Relaxed point defects in MgSiN2 (Pna21)

Each is one defect in a periodic cell, named by the atoms that it adds and removes. Nearby atoms may have rearranged, and its site needn't be the most stable one. Unless it was free, the lattice is the bulk crystal's, which may come from another functional.

One interstitial N atom (Mg16N33Si16, net moment 1 μB), relaxed in r2SCAN with the lattice free:
65
Lattice="5.3178 -6.4431 4.9708 5.3207 -6.4595 -4.9949 5.3705 6.4838 -4.9738" pbc="T T T"
N 8.598 2.25 -7.894
Mg 10.277 -0.733 -7.466
N 10.456 -3.791 -5.687
N 7.728 0.617 -5.692
N 10.102 -0.951 -5.364
N 7.426 -2.202 -5.322
Mg 11.157 -5.639 -4.994
Mg 8.533 -3.984 -4.994
Mg 13.811 -3.933 -5.005
Mg 5.819 0.792 -4.967
Mg 5.898 -5.535 -4.923
Si 5.704 -2.388 -4.905
Si 11.071 -2.355 -4.919
Si 8.404 -0.769 -4.917
Mg 8.311 2.439 -4.933
Si 5.786 4.129 -4.902
N 8.227 -7.024 -3.197
N 13.633 -7.02 -3.194
N 5.562 -2.586 -3.175
N 10.956 -2.55 -3.188
N 8.297 -0.558 -3.187
N 5.648 3.893 -3.177
N 11.275 -5.417 -2.895
N 8.653 -4.224 -2.878
N 3.302 2.272 -2.886
N 5.933 -5.376 -2.804
N 5.959 1.04 -2.847
N 8.612 2.279 -2.835
Mg 7.584 -2.452 -2.619
Mg 7.536 -8.849 -2.491
Mg 12.862 -8.845 -2.507
Mg 10.18 -7.183 -2.502
Mg 4.883 -0.757 -2.477
Mg 10.256 -0.719 -2.46
Si 7.64 -5.591 -2.409
Si 12.966 -5.594 -2.444
Si 4.898 -4.004 -2.398
Si 10.348 -3.988 -2.432
Si 7.663 0.857 -2.415
Si 5.004 2.47 -2.424
N 10.395 -10.252 -0.703
N 7.757 -5.822 -0.692
N 4.786 -3.861 -0.667
N 10.548 -3.789 -0.703
N 2.457 0.695 -0.703
N 7.79 0.695 -0.682
N 7.006 -2.745 -0.586
N 8.178 -2.089 -0.574
N 7.399 -8.635 -0.383
N 10.069 -7.422 -0.385
N 2.1 -2.169 -0.375
N 4.72 -0.958 -0.366
N 10.303 -0.78 -0.304
Mg 8.579 -4.054 -0.058
Mg 5.781 -5.584 -0.035
Si 8.369 -7.237 0.068
Si 5.443 -2.47 0.087
Si 3.026 -0.747 0.067
Si 8.623 -0.582 0.102
N 8.26 -7.025 1.797
N 5.548 -2.564 1.814
N 5.936 -5.39 2.091
Mg 7.537 -8.857 2.486
Si 7.637 -5.58 2.534
Si 4.949 -4.012 2.567
